Relaxed point defects in Ba4La2Ti3Nb2O18 (R-3m)

Each is one defect in a periodic cell, named by the atoms that it adds and removes. Nearby atoms may have rearranged, and its site needn't be the most stable one. Unless it was free, the lattice is the bulk crystal's, which may come from another functional.

One O vacancy (Ba12La6Nb6O53Ti9, charge +2), loosely relaxed in r2SCAN:
86
Lattice="-8.5016 4.9084 0 0 9.8168 0 -2.8339 -1.6361 -13.8605" pbc="T T T"
Ba -2.845 1.636 -12.797
Ba -5.654 6.575 -12.762
Ba -8.512 11.421 -12.752
O -9.94 4.075 -12.728
O -7.061 4.094 -12.67
O -4.305 4.083 -12.676
O -2.805 6.584 -12.661
O -7.105 8.974 -12.706
O -5.678 1.71 -12.649
O -8.507 6.571 -12.634
O -9.932 8.939 -12.528
O -4.209 9.041 -12.52
Ti -8.427 4.878 -11.643
Ti -2.834 4.886 -11.553
Ti -5.655 9.817 -11.542
La -5.69 3.308 -10.567
O -4.305 5.86 -10.59
O -7.266 10.522 -10.571
O -8.501 3.273 -10.522
O -10.073 5.564 -10.53
O -7.173 5.682 -10.436
La -2.751 7.955 -10.404
O -5.782 8.263 -10.43
O -10.079 10.667 -10.387
O -4.554 1.063 -10.256
O -3.212 3.371 -10.278
La -8.263 8.263 -10.318
Nb -2.724 1.549 -9.364
Nb -5.607 6.462 -9.121
Nb -8.404 11.48 -9.123
O -6.832 2.414 -8.395
O -9.936 7.432 -8.407
O -5.469 4.748 -8.337
O -7.092 7.302 -8.266
O -4.155 7.386 -8.348
O -8.464 9.787 -8.283
O -9.869 12.385 -8.3
O -3.003 0.181 -8.146
Ba -8.479 4.912 -7.81
Ba -2.717 4.952 -7.827
Ba -5.67 9.721 -7.808
Ba -8.493 8.161 -6.063
Ba -2.809 8.183 -6.058
Ba -5.687 3.264 -6.014
O -2.997 3.267 -5.655
O -1.299 0.879 -5.558
O -4.135 5.796 -5.573
O -6.975 10.702 -5.582
O -8.597 13.11 -5.578
O -7.056 5.562 -5.533
O -1.405 5.558 -5.48
O -5.802 8.217 -5.542
O -4.251 10.494 -5.496
Nb -2.812 1.629 -4.739
Nb -5.645 6.526 -4.732
Nb -8.468 11.428 -4.727
La -8.49 4.852 -3.571
La -2.84 4.874 -3.592
La -5.633 9.778 -3.565
O -4.358 2.328 -3.358
O -1.512 2.727 -3.409
O -5.43 4.885 -3.356
O -7.222 7.185 -3.359
O -1.503 7.264 -3.356
O -4.316 7.582 -3.384
O -7.143 12.488 -3.392
O -8.219 9.806 -3.335
O -2.612 9.814 -3.341
Ti -5.639 3.252 -2.326
Ti -8.47 8.172 -2.341
Ti -2.795 8.179 -2.329
O -7.13 4.177 -1.2
O -1.441 4.165 -1.179
O -8.601 6.521 -1.158
O -2.903 6.505 -1.19
O -4.304 9.07 -1.172
Ba -2.828 1.622 -1.117
O -4.215 4.048 -1.145
Ba -5.655 6.546 -1.148
O -7.059 8.948 -1.115
O -1.398 8.974 -1.11
O -5.762 11.417 -1.148
Ba -8.496 11.455 -1.109
Ti -2.804 4.892 -0.095
Ti -8.449 4.905 -0.047
Ti -5.632 9.793 -0.033

One Ba vacancy (Ba11La6Nb6O54Ti9, charge -2), loosely relaxed in r2SCAN:
86
Lattice="-8.5016 4.9084 0 0 9.8168 0 -2.8339 -1.6361 -13.8605" pbc="T T T"
Ba -5.674 6.547 -12.758
Ba -2.832 1.64 -12.749
O -5.683 1.681 -12.706
O -9.934 4.06 -12.683
O -7.036 4.089 -12.696
O -4.271 4.057 -12.716
O -8.495 6.576 -12.704
O -2.847 6.573 -12.67
O -9.88 8.977 -12.695
O -7.111 8.982 -12.712
O -4.216 8.998 -12.663
Ba -8.501 11.449 -12.746
Ti -8.52 4.898 -11.567
Ti -2.842 4.925 -11.567
Ti -5.651 9.811 -11.565
O -4.337 0.893 -10.5
O -8.422 3.299 -10.513
O -2.804 3.279 -10.523
O -4.287 5.619 -10.52
O -9.892 5.717 -10.52
O -7.128 5.765 -10.51
O -5.71 8.221 -10.511
O -9.952 10.598 -10.497
O -7.114 10.588 -10.533
La -5.663 3.278 -10.329
La -8.494 8.188 -10.313
La -2.816 8.185 -10.271
Nb -5.733 6.518 -9.153
Nb -2.831 1.705 -9.148
Nb -8.445 11.415 -9.149
O -4.202 7.369 -8.457
O -2.843 -0.035 -8.429
O -9.934 12.301 -8.418
O -6.99 2.442 -8.32
O -4.271 2.535 -8.283
O -5.715 4.849 -8.294
O -9.839 7.388 -8.316
O -7.123 7.414 -8.274
O -8.513 9.751 -8.288
Ba -8.657 4.816 -7.732
Ba -2.839 5.102 -7.718
Ba -5.493 9.723 -7.716
Ba -5.662 3.275 -6.051
Ba -8.498 8.183 -6.051
O -2.826 3.28 -5.559
O -7.094 5.722 -5.553
O -7.08 10.639 -5.566
O -1.293 0.85 -5.538
O -4.22 5.6 -5.517
O -1.463 5.614 -5.5
O -5.763 8.276 -5.507
O -4.376 10.659 -5.489
O -8.412 13.185 -5.523
Nb -2.824 1.568 -4.74
Nb -5.609 6.575 -4.74
Nb -8.556 11.496 -4.741
La -8.463 4.938 -3.61
La -2.837 4.858 -3.595
La -5.715 9.842 -3.589
O -4.245 2.518 -3.355
O -1.399 2.492 -3.365
O -5.714 4.881 -3.355
O -7.126 7.329 -3.353
O -8.445 9.786 -3.367
O -7.034 12.251 -3.364
O -4.251 7.36 -3.339
O -1.395 7.368 -3.321
O -2.794 9.83 -3.326
Ti -5.66 3.27 -2.33
Ti -8.494 8.187 -2.324
Ti -2.835 8.181 -2.349
O -7.129 4.1 -1.153
O -4.235 4.119 -1.165
O -1.447 4.114 -1.187
O -2.833 6.517 -1.183
O -7.05 9.007 -1.174
O -4.28 9.019 -1.192
O -5.662 11.418 -1.177
Ba -2.833 1.645 -1.128
O -8.513 6.505 -1.15
Ba -5.668 6.544 -1.129
O -1.393 9.016 -1.142
Ba -8.495 11.448 -1.13
Ti -8.505 4.902 -0.035
Ti -2.836 4.915 -0.02
Ti -5.659 9.817 -0.01

One La vacancy (Ba12La5Nb6O54Ti9, charge -3), loosely relaxed in r2SCAN:
86
Lattice="-8.5016 4.9084 0 0 9.8168 0 -2.8339 -1.6361 -13.8605" pbc="T T T"
Ti -5.668 3.278 -13.805
Ti -8.499 8.178 -13.789
Ti -2.84 8.179 -13.72
O -5.651 1.676 -12.751
O -9.915 4.113 -12.792
O -4.286 4.088 -12.757
O -2.817 6.529 -12.781
O -4.273 8.993 -12.778
Ba -2.832 1.622 -12.709
O -7.058 4.065 -12.744
O -8.464 6.58 -12.735
Ba -5.662 6.553 -12.709
O -9.901 8.951 -12.734
O -7.127 9.009 -12.746
Ba -8.518 11.458 -12.709
Ti -8.521 4.888 -11.484
Ti -2.849 4.934 -11.486
Ti -5.644 9.811 -11.487
O -4.302 0.864 -10.493
O -8.444 3.283 -10.502
O -2.95 3.315 -10.54
O -7.084 5.623 -10.529
O -4.284 5.658 -10.501
O -9.797 5.898 -10.496
O -5.887 8.207 -10.49
O -9.848 10.44 -10.484
O -7.008 10.689 -10.541
La -5.672 3.273 -10.251
La -8.503 8.182 -10.25
Nb -2.84 1.553 -9.137
Nb -5.598 6.587 -9.133
Nb -8.577 11.494 -9.136
O -7.04 2.486 -8.336
O -4.3 2.477 -8.318
O -5.667 4.859 -8.32
O -7.185 7.294 -8.326
O -9.927 7.483 -8.347
O -8.396 9.763 -8.334
O -2.789 0.065 -8.078
O -4.324 7.376 -8.09
O -9.886 12.198 -8.072
Ba -8.511 4.896 -7.82
Ba -2.841 4.924 -7.828
Ba -5.658 9.814 -7.828
Ba -5.674 3.275 -6.059
Ba -8.5 8.182 -6.059
Ba -2.834 8.18 -5.979
O -2.831 3.316 -5.619
O -7.137 5.709 -5.582
O -4.215 5.663 -5.563
O -7.059 10.61 -5.631
O -1.353 0.8 -5.546
O -1.483 5.673 -5.509
O -5.693 8.254 -5.54
O -4.336 10.624 -5.519
O -8.477 13.158 -5.544
Nb -2.833 1.651 -4.735
Nb -5.669 6.541 -4.735
Nb -8.489 11.449 -4.735
La -8.5 4.925 -3.495
La -2.836 4.889 -3.522
La -5.693 9.82 -3.52
O -4.235 2.531 -3.395
O -1.401 2.501 -3.408
O -5.707 4.883 -3.398
O -7.109 7.355 -3.387
O -4.209 7.356 -3.408
O -1.409 7.403 -3.385
O -8.443 9.79 -3.396
O -2.837 9.801 -3.395
O -7.018 12.23 -3.415
Ti -5.677 3.279 -2.273
Ti -8.494 8.17 -2.276
Ti -2.821 8.191 -2.273
O -7.123 4.095 -1.236
O -4.237 4.113 -1.214
O -1.446 4.118 -1.232
O -8.517 6.513 -1.226
O -2.838 6.517 -1.224
O -7.056 9.004 -1.204
O -4.286 9.015 -1.226
O -1.401 9.015 -1.209
O -5.664 11.42 -1.22
Ba -2.837 1.641 -1.14
Ba -5.666 6.546 -1.138
Ba -8.5 11.449 -1.14

One Ti vacancy (Ba12La6Nb6O54Ti8, charge -4), loosely relaxed in r2SCAN:
86
Lattice="-8.5016 4.9084 0 0 9.8168 0 -2.8339 -1.6361 -13.8605" pbc="T T T"
Ti -8.51 8.188 -13.855
Ba -2.826 1.52 -12.761
Ba -5.589 6.608 -12.763
Ba -8.604 11.497 -12.783
O -5.797 1.678 -12.684
O -4.193 3.924 -12.712
O -8.58 6.586 -12.692
O -7.068 8.903 -12.732
O -9.808 9.052 -12.655
O -6.947 4.201 -12.643
O -9.757 4.037 -12.523
O -2.937 6.429 -12.525
O -4.268 9.111 -12.423
Ti -8.493 4.897 -11.565
Ti -2.865 4.903 -11.561
Ti -5.683 9.833 -11.547
O -2.517 3.217 -10.485
O -4.43 5.381 -10.476
La -2.822 8.186 -10.514
O -7.358 10.423 -10.549
O -4.512 1.091 -10.396
O -8.178 3.331 -10.417
O -10.03 5.484 -10.433
O -7.247 6.043 -10.441
O -5.628 8.26 -10.388
O -10.124 10.827 -10.386
La -5.678 3.269 -10.321
La -8.489 8.194 -10.339
Nb -2.824 1.653 -9.114
Nb -5.719 6.539 -9.114
Nb -8.494 11.442 -9.116
O -4.094 7.251 -8.44
O -3.001 -0.038 -8.286
O -6.927 2.287 -8.288
O -4.178 2.656 -8.255
O -5.872 4.851 -8.273
O -9.787 7.251 -8.255
O -8.622 9.75 -8.271
O -9.848 12.448 -8.274
O -7.019 7.457 -8.115
Ba -2.816 4.933 -7.872
Ba -8.52 4.917 -7.789
Ba -5.657 9.783 -7.815
Ba -2.816 8.17 -6.074
Ba -5.683 3.304 -6.043
Ba -8.518 8.16 -5.992
O -4.32 5.631 -5.748
O -1.49 0.644 -5.589
O -2.716 3.338 -5.591
O -1.551 5.839 -5.603
O -5.465 8.238 -5.586
O -7.159 10.432 -5.604
O -4.408 10.8 -5.575
O -8.337 13.127 -5.575
O -7.246 5.839 -5.419
Nb -2.844 1.647 -4.742
Nb -5.618 6.549 -4.748
Nb -8.512 11.437 -4.748
O -1.212 2.263 -3.477
O -5.708 4.83 -3.473
La -2.852 4.889 -3.523
La -5.653 9.828 -3.54
O -6.826 11.999 -3.464
O -4.091 7.048 -3.421
O -1.307 7.605 -3.427
O -6.906 7.71 -3.385
O -3.157 9.758 -3.445
O -8.821 9.873 -3.375
O -3.98 2.666 -3.312
La -8.518 4.904 -3.347
Ti -5.654 3.255 -2.314
Ti -8.471 8.186 -2.3
Ti -2.843 8.191 -2.296
O -7.07 3.979 -1.441
O -8.4 6.66 -1.335
O -1.582 9.051 -1.336
O -1.53 4.037 -1.203
O -2.757 6.503 -1.171
O -4.391 8.889 -1.218
O -5.541 11.413 -1.176
Ba -2.734 1.592 -1.084
O -4.27 4.186 -1.129
Ba -5.747 6.478 -1.096
O -7.145 9.164 -1.149
Ba -8.509 11.57 -1.097
Ti -2.827 4.9 -0.006

One interstitial O atom (Ba12La6Nb6O55Ti9, charge -2), loosely relaxed in r2SCAN:
88
Lattice="-8.5016 4.9084 0 0 9.8168 0 -2.8339 -1.6361 -13.8605" pbc="T T T"
Ti -11.298 3.294 -13.812
Ba -2.855 1.619 -12.677
O -4.312 4.047 -12.656
O -9.996 4.094 -12.688
Ba -5.656 6.538 -12.736
O -7.147 8.993 -12.711
Ba -8.503 11.432 -12.687
O -2.834 6.551 -12.581
O -4.267 8.935 -12.635
O -5.671 1.616 -12.538
O -7.101 4.007 -12.536
O -8.48 6.562 -12.54
O -9.929 8.959 -12.532
Ti -8.49 4.898 -11.499
Ti -2.82 4.895 -11.509
Ti -5.684 9.815 -11.529
O -8.779 3.212 -10.5
O -3.066 3.211 -10.477
O -10.009 5.64 -10.47
O -4.357 5.622 -10.468
O -5.923 8.09 -10.517
O -7.218 10.463 -10.472
O -4.349 0.625 -10.339
La -5.564 3.377 -10.303
O -7.187 5.556 -10.32
La -8.418 8.249 -10.305
La -2.752 8.262 -10.273
O -10.025 10.482 -10.317
Nb -2.83 1.649 -9.079
Nb -5.679 6.558 -9.088
Nb -8.522 11.45 -9.084
O -7 2.534 -8.454
O -4.208 7.478 -8.374
O -9.866 7.465 -8.336
O -2.772 -0.029 -8.218
O -4.298 2.455 -8.217
O -5.623 4.896 -8.191
O -7.133 7.384 -8.205
O -9.997 12.268 -8.248
O -8.458 9.819 -8.148
Ba -8.473 4.941 -7.774
Ba -2.831 4.899 -7.754
Ba -5.692 9.856 -7.77
Ba -2.84 8.197 -6.095
Ba -5.708 3.234 -5.993
Ba -8.505 8.255 -5.935
O -8.385 12.954 -5.873
O -1.375 0.83 -5.581
O -4.236 5.69 -5.587
O -4.291 10.626 -5.609
O -2.847 3.308 -5.498
O -7.129 5.704 -5.467
O -1.475 5.686 -5.478
O -5.677 8.243 -5.543
O -7.041 10.691 -5.346
Nb -2.825 1.569 -4.696
Nb -5.635 6.558 -4.689
Nb -8.63 11.6 -4.595
O -1.366 8.459 -3.94
La -2.95 4.808 -3.554
La -5.654 9.818 -3.566
O -4.378 2.528 -3.383
La -8.324 5.057 -3.375
O -4.149 7.358 -3.381
O -1.373 2.469 -3.327
O -5.625 4.934 -3.278
O -7.032 7.356 -3.263
O -8.252 9.703 -3.308
O -7.208 12.49 -3.267
O -3.177 9.947 -3.25
O -1.55 6.47 -2.951
Ti -2.583 8.095 -2.509
Ti -5.681 3.251 -2.257
Ti -8.48 8.239 -2.27
O -1.399 8.921 -1.207
O -5.733 11.384 -1.18
Ba -2.842 1.605 -1.094
O -4.258 4.037 -1.072
O -7.111 4.118 -1.054
O -1.471 4.082 -1.117
O -8.54 6.431 -1.134
Ba -5.632 6.556 -1.067
O -4.367 8.982 -1.072
O -2.961 6.481 -0.97
O -7.119 8.935 -0.99
Ba -8.45 11.411 -0.997
Ti -2.829 4.937 -0.001
Ti -5.614 9.761 -0.003

One interstitial O atom (Ba12La6Nb6O55Ti9, charge -1, atomic moments summing to 0.9 μB), loosely relaxed in r2SCAN:
88
Lattice="-8.5016 4.9084 0 0 9.8168 0 -2.8339 -1.6361 -13.8605" pbc="T T T"
Ti -11.312 3.291 -13.806
Ti -5.663 3.32 -13.845
Ti -8.449 8.131 -13.847
Ba -2.846 1.629 -12.686
O -9.993 4.086 -12.681
O -4.314 4.051 -12.674
Ba -5.656 6.538 -12.704
O -7.15 8.994 -12.716
Ba -8.506 11.435 -12.69
O -5.664 1.631 -12.561
O -7.092 4.015 -12.563
O -2.832 6.549 -12.578
O -8.481 6.562 -12.552
O -4.259 8.939 -12.62
O -9.915 8.955 -12.568
Ti -8.491 4.903 -11.499
Ti -2.812 4.898 -11.51
Ti -5.673 9.826 -11.521
O -8.742 3.213 -10.499
O -3.041 3.21 -10.486
O -9.993 5.637 -10.47
O -4.338 5.611 -10.471
O -5.918 8.109 -10.513
O -7.19 10.5 -10.476
O -4.335 0.638 -10.351
La -5.56 3.367 -10.3
O -7.164 5.552 -10.338
La -8.416 8.261 -10.302
La -2.741 8.265 -10.281
O -10.005 10.476 -10.338
Nb -2.824 1.648 -9.087
Nb -5.676 6.554 -9.095
Nb -8.503 11.456 -9.088
O -7 2.54 -8.413
O -4.197 7.471 -8.391
O -9.859 7.455 -8.335
O -9.983 12.267 -8.253
O -2.771 -0.026 -8.22
O -4.293 2.457 -8.23
O -5.611 4.895 -8.195
O -7.13 7.369 -8.212
O -8.448 9.806 -8.177
Ba -8.478 4.939 -7.78
Ba -2.813 4.9 -7.772
Ba -5.68 9.841 -7.79
Ba -2.854 8.167 -6.112
Ba -5.668 3.24 -6.012
Ba -8.502 8.211 -5.964
O -8.393 12.995 -5.813
O -4.297 10.601 -5.577
O -1.377 0.741 -5.49
O -2.816 3.275 -5.521
O -7.13 5.686 -5.474
O -4.221 5.667 -5.549
O -1.46 5.683 -5.475
O -5.68 8.22 -5.549
O -7.029 10.634 -5.413
Nb -2.837 1.56 -4.677
Nb -5.643 6.545 -4.686
Nb -8.525 11.546 -4.668
O -1.567 8.426 -3.854
La -2.899 4.8 -3.57
La -5.649 9.759 -3.516
O -4.366 2.571 -3.404
La -8.321 5.034 -3.381
O -1.396 2.468 -3.316
O -5.665 4.936 -3.272
O -7.078 7.334 -3.287
O -4.225 7.396 -3.345
O -8.289 9.706 -3.322
O -7.228 12.483 -3.295
O -3.229 9.981 -3.178
O -1.523 6.648 -3.007
Ti -2.739 8.156 -2.356
Ti -5.664 3.26 -2.253
Ti -8.496 8.232 -2.268
O -1.424 8.946 -1.16
O -5.714 11.37 -1.208
Ba -2.837 1.641 -1.056
O -4.265 4.046 -1.085
O -7.13 4.112 -1.071
O -1.47 4.108 -1.14
O -8.539 6.435 -1.136
Ba -5.659 6.546 -1.054
O -4.332 8.958 -1.068
O -2.958 6.5 -1.007
O -7.095 8.945 -1.031
Ba -8.443 11.431 -1.006

One interstitial Ti atom (Ba12La6Nb6O54Ti10, charge +4), loosely relaxed in r2SCAN:
88
Lattice="-8.5016 4.9084 0 0 9.8168 0 -2.8339 -1.6361 -13.8605" pbc="T T T"
Ba -2.844 1.639 -12.752
Ba -5.659 6.543 -12.837
O -5.676 1.658 -12.717
O -7.078 4.049 -12.678
O -9.976 4.085 -12.692
O -4.319 4.073 -12.695
O -8.491 6.573 -12.691
O -2.827 6.584 -12.651
O -9.918 8.952 -12.708
O -7.144 8.975 -12.695
O -4.239 8.964 -12.666
Ba -8.508 11.436 -12.748
Ti -8.565 4.869 -11.578
Ti -2.758 4.856 -11.639
Ti -5.666 9.899 -11.642
O -4.306 0.836 -10.516
O -8.649 3.287 -10.52
O -2.855 3.28 -10.514
O -7.127 5.648 -10.471
O -9.92 5.705 -10.515
O -4.197 5.706 -10.484
O -5.75 8.234 -10.483
O -9.888 10.496 -10.512
O -7.039 10.712 -10.522
La -2.723 8.261 -10.381
La -5.66 3.128 -10.32
La -8.631 8.215 -10.317
Nb -5.647 6.552 -9.576
Nb -2.863 1.635 -9.136
Nb -8.516 11.425 -9.142
O -2.884 -0.091 -8.362
O -7.074 2.536 -8.359
O -10.039 12.229 -8.363
O -4.325 2.5 -8.318
O -9.865 7.374 -8.344
O -8.451 9.729 -8.328
O -5.689 5.007 -8.175
O -7.031 7.264 -8.176
O -4.411 7.291 -8.175
Ba -8.579 4.861 -7.867
Ba -2.833 4.88 -7.838
Ba -5.679 9.832 -7.846
Ti -5.782 6.484 -6.936
Ba -5.681 3.211 -6.019
Ba -8.561 8.199 -6.012
Ba -2.832 8.171 -6.046
O -7.022 5.74 -5.696
O -4.396 5.783 -5.707
O -5.726 8.027 -5.708
O -7.053 10.567 -5.559
O -8.51 13.147 -5.552
O -1.343 0.819 -5.549
O -2.923 3.323 -5.544
O -1.529 5.697 -5.505
O -4.299 10.509 -5.495
Nb -2.84 1.626 -4.736
Nb -8.512 11.438 -4.743
Nb -5.639 6.557 -4.299
La -8.549 4.846 -3.597
La -2.689 4.8 -3.499
La -5.723 9.978 -3.511
O -4.34 2.365 -3.363
O -1.476 2.565 -3.374
O -5.69 4.845 -3.405
O -7.19 7.307 -3.415
O -4.224 7.434 -3.379
O -8.508 9.781 -3.369
O -2.703 9.791 -3.35
O -7.076 12.254 -3.376
O -1.431 7.375 -3.348
Ti -2.735 8.231 -2.297
Ti -5.662 3.199 -2.234
Ti -8.548 8.208 -2.231
O -7.134 4.113 -1.174
O -4.24 4.094 -1.221
O -1.46 4.118 -1.194
O -8.534 6.495 -1.194
O -2.868 6.493 -1.184
O -7.057 8.977 -1.212
O -4.293 9.032 -1.196
O -5.701 11.407 -1.186
Ba -2.828 1.641 -1.132
O -1.396 8.985 -1.146
Ba -8.495 11.439 -1.127
Ba -5.684 6.535 -1.033
Ti -8.495 4.9 -0.015
Ti -2.851 4.973 0
Ti -5.617 9.759 0

One interstitial Nb atom (Ba12La6Nb7O54Ti9, charge +5), loosely relaxed in r2SCAN:
88
Lattice="-8.5016 4.9084 0 0 9.8168 0 -2.8339 -1.6361 -13.8605" pbc="T T T"
Ti -5.696 3.338 -13.858
Ba -5.662 6.546 -12.87
Ba -8.513 11.435 -12.755
Ba -2.849 1.642 -12.742
O -5.67 1.659 -12.721
O -7.091 4.044 -12.69
O -9.978 4.084 -12.704
O -4.339 4.085 -12.675
O -8.485 6.582 -12.678
O -2.818 6.566 -12.665
O -9.925 8.945 -12.715
O -4.24 8.948 -12.657
O -7.149 8.984 -12.69
Ti -2.761 4.87 -11.655
Ti -5.672 9.905 -11.657
Ti -8.593 4.85 -11.588
O -4.312 0.831 -10.514
O -8.672 3.282 -10.527
O -2.865 3.286 -10.508
O -7.105 5.601 -10.483
O -9.913 5.702 -10.517
O -4.163 5.774 -10.481
O -5.786 8.237 -10.488
O -9.877 10.476 -10.518
O -7.024 10.741 -10.532
La -8.67 8.237 -10.363
La -2.725 8.249 -10.368
La -5.647 3.096 -10.34
Nb -5.678 6.548 -9.664
Nb -2.86 1.631 -9.136
Nb -8.504 11.424 -9.144
O -2.876 -0.095 -8.36
O -7.073 2.545 -8.355
O -9.853 7.365 -8.352
O -10.034 12.218 -8.361
O -4.318 2.49 -8.307
O -8.431 9.724 -8.339
O -5.645 4.975 -8.211
O -7.036 7.251 -8.206
O -4.381 7.316 -8.206
Ba -8.6 4.838 -7.873
Ba -2.772 4.852 -7.867
Ba -5.675 9.869 -7.864
Nb -5.702 6.483 -6.938
Ba -5.676 3.16 -5.992
Ba -8.582 8.213 -6.009
Ba -2.784 8.203 -6.023
O -7.009 5.714 -5.672
O -4.34 5.791 -5.659
O -5.729 8.048 -5.677
O -2.924 3.324 -5.552
O -7.048 10.556 -5.558
O -1.327 0.832 -5.542
O -1.514 5.697 -5.521
O -4.287 10.503 -5.491
O -8.502 13.147 -5.547
Nb -2.831 1.631 -4.735
Nb -8.502 11.436 -4.745
Nb -5.675 6.562 -4.212
La -8.581 4.813 -3.554
La -2.688 4.804 -3.518
La -5.707 10.005 -3.497
O -4.353 2.35 -3.359
O -1.501 2.587 -3.357
O -5.636 4.85 -3.401
O -7.237 7.264 -3.409
O -1.454 7.371 -3.364
O -4.272 7.491 -3.369
O -8.524 9.776 -3.369
O -7.079 12.255 -3.371
O -2.68 9.795 -3.342
Ti -2.744 8.231 -2.294
Ti -5.658 3.197 -2.218
Ti -8.576 8.23 -2.22
O -7.137 4.127 -1.2
O -4.244 4.085 -1.211
O -1.452 4.124 -1.17
O -8.548 6.492 -1.181
O -2.88 6.486 -1.2
O -7.047 8.97 -1.228
O -4.281 9.04 -1.187
O -1.391 8.978 -1.153
O -5.704 11.407 -1.179
Ba -2.835 1.648 -1.126
Ba -8.5 11.443 -1.136
Ba -5.689 6.539 -1.006
Ti -0.006 0.006 -0.024
Ti -5.625 9.762 0.001

One interstitial Nb atom (Ba12La6Nb7O54Ti9, charge +4, atomic moments summing to 0.9 μB), loosely relaxed in r2SCAN:
88
Lattice="-8.5016 4.9084 0 0 9.8168 0 -2.8339 -1.6361 -13.8605" pbc="T T T"
Ti -5.697 3.334 -13.857
Ti -8.464 8.118 -13.858
Ba -5.666 6.542 -12.835
Ba -2.852 1.637 -12.748
O -5.678 1.654 -12.711
O -7.084 4.043 -12.686
O -9.981 4.078 -12.699
O -4.327 4.068 -12.692
O -8.501 6.57 -12.697
O -2.835 6.569 -12.652
O -9.919 8.949 -12.697
O -7.151 8.966 -12.689
O -4.244 8.961 -12.674
Ba -8.515 11.433 -12.746
Ti -8.588 4.855 -11.584
Ti -2.773 4.871 -11.641
Ti -5.668 9.891 -11.641
O -4.31 0.823 -10.506
O -8.648 3.284 -10.518
O -2.871 3.276 -10.511
O -7.139 5.648 -10.491
O -9.922 5.703 -10.52
O -4.207 5.7 -10.481
O -5.728 8.227 -10.487
O -9.902 10.495 -10.5
O -7.048 10.689 -10.521
La -5.633 3.13 -10.328
La -8.63 8.234 -10.345
La -2.756 8.241 -10.341
Nb -5.683 6.536 -9.578
Nb -2.851 1.637 -9.142
Nb -8.508 11.43 -9.146
O -2.862 -0.083 -8.353
O -7.062 2.531 -8.36
O -4.312 2.486 -8.308
O -9.858 7.378 -8.35
O -8.453 9.738 -8.323
O -10.018 12.238 -8.348
O -5.667 4.935 -8.205
O -7.076 7.301 -8.205
O -4.317 7.342 -8.21
Ba -8.588 4.853 -7.866
Ba -2.776 4.859 -7.862
Ba -5.673 9.881 -7.864
Nb -5.688 6.522 -6.946
Ba -5.675 3.18 -6.006
Ba -8.575 8.214 -6.009
Ba -2.778 8.207 -6.024
O -7.048 5.718 -5.676
O -4.3 5.758 -5.674
O -5.703 8.113 -5.679
O -2.907 3.327 -5.553
O -7.045 10.574 -5.562
O -8.505 13.149 -5.551
O -1.34 0.819 -5.545
O -1.504 5.696 -5.517
O -4.29 10.528 -5.509
Nb -2.834 1.634 -4.732
Nb -8.498 11.444 -4.739
Nb -5.675 6.544 -4.297
La -8.571 4.836 -3.559
La -2.707 4.83 -3.533
La -5.703 9.971 -3.518
O -4.345 2.364 -3.369
O -1.476 2.557 -3.371
O -5.677 4.841 -3.4
O -7.189 7.32 -3.401
O -4.232 7.419 -3.382
O -1.445 7.371 -3.359
O -8.515 9.779 -3.372
O -2.72 9.783 -3.357
O -7.082 12.256 -3.371
Ti -2.76 8.218 -2.296
Ti -5.662 3.195 -2.228
Ti -8.566 8.226 -2.231
O -7.141 4.109 -1.181
O -4.249 4.085 -1.212
O -1.465 4.115 -1.189
O -8.54 6.481 -1.196
O -2.872 6.491 -1.186
O -7.07 8.979 -1.206
O -4.301 9.029 -1.202
O -1.4 8.982 -1.157
O -5.705 11.403 -1.185
Ba -2.838 1.642 -1.132
Ba -8.501 11.441 -1.128
Ba -5.69 6.534 -1.039
Ti -0.006 0.001 -0.023

O in place of one Ba atom (Ba11La6Nb6O55Ti9, charge -4), loosely relaxed in r2SCAN:
87
Lattice="-8.5016 4.9084 0 0 9.8168 0 -2.8339 -1.6361 -13.8605" pbc="T T T"
Ti -8.421 8.11 -13.787
Ti -2.935 8.185 -13.785
O -9.924 4.05 -12.779
O -4.217 4.063 -12.832
Ba -2.89 1.671 -12.743
O -7.099 8.95 -12.748
Ba -8.468 11.492 -12.732
O -8.582 6.578 -12.63
O -2.766 6.581 -12.64
O -9.843 9.012 -12.566
O -4.141 9.011 -12.581
O -5.674 1.573 -12.502
O -7.055 3.976 -12.372
Ti -8.482 4.911 -11.554
Ti -2.911 4.971 -11.584
Ti -5.709 9.809 -11.548
O -10.155 5.545 -10.562
O -4.407 5.537 -10.553
O -3.032 3.22 -10.525
O -8.773 3.251 -10.454
O -5.824 8.122 -10.487
O -7.288 10.406 -10.523
La -5.563 3.333 -10.406
La -8.395 8.195 -10.376
O -4.437 0.712 -10.294
O -7.413 5.769 -10.287
La -2.784 8.256 -10.346
O -10.148 10.629 -10.339
Nb -5.69 6.57 -9.183
Nb -2.85 1.612 -9.131
Nb -8.557 11.439 -9.115
O -6.978 2.434 -8.466
O -4.135 7.337 -8.415
O -9.799 7.359 -8.445
O -5.71 4.846 -8.33
O -2.827 -0.047 -8.209
O -4.234 2.486 -8.191
O -7.035 7.411 -8.152
O -8.548 9.759 -8.239
O -9.906 12.28 -8.114
Ba -8.495 4.922 -7.826
Ba -2.856 4.91 -7.831
Ba -5.671 9.812 -7.807
Ba -5.667 3.272 -6.053
Ba -8.535 8.206 -6.005
Ba -2.832 8.174 -5.955
O -8.325 13.121 -5.668
O -1.443 0.722 -5.611
O -2.767 3.291 -5.606
O -4.27 5.685 -5.623
O -7.118 10.556 -5.634
O -7.203 5.804 -5.51
O -1.515 5.788 -5.456
O -5.552 8.253 -5.545
O -4.396 10.692 -5.464
Nb -2.844 1.6 -4.681
Nb -5.701 6.56 -4.695
Nb -8.476 11.513 -4.706
La -2.977 4.859 -3.625
O -1.216 2.413 -3.476
La -5.689 9.747 -3.471
O -6.812 12.154 -3.457
O -5.64 4.92 -3.386
La -8.662 4.95 -3.427
O -1.144 7.751 -3.401
O -4.065 2.677 -3.28
O -4.081 7.324 -3.34
O -6.917 7.545 -3.331
O -8.448 9.833 -3.342
O -2.824 9.892 -3.314
Ti -5.673 3.283 -2.273
Ti -8.569 8.27 -2.257
Ti -2.845 8.009 -1.997
O -2.232 6.136 -1.869
O -4.476 9.167 -1.37
O -7.131 4.081 -1.275
O -1.417 3.936 -1.163
O -8.523 6.45 -1.212
Ba -2.852 1.662 -1.072
O -4.219 4.342 -1.074
Ba -5.816 6.565 -1.117
O -1.401 9.036 -1.11
O -7.109 9.066 -1.087
Ba -8.343 11.491 -1.101
O -5.613 11.554 -1.134
O -3.407 7.215 -0.299
Ti -2.875 5.426 -0.143
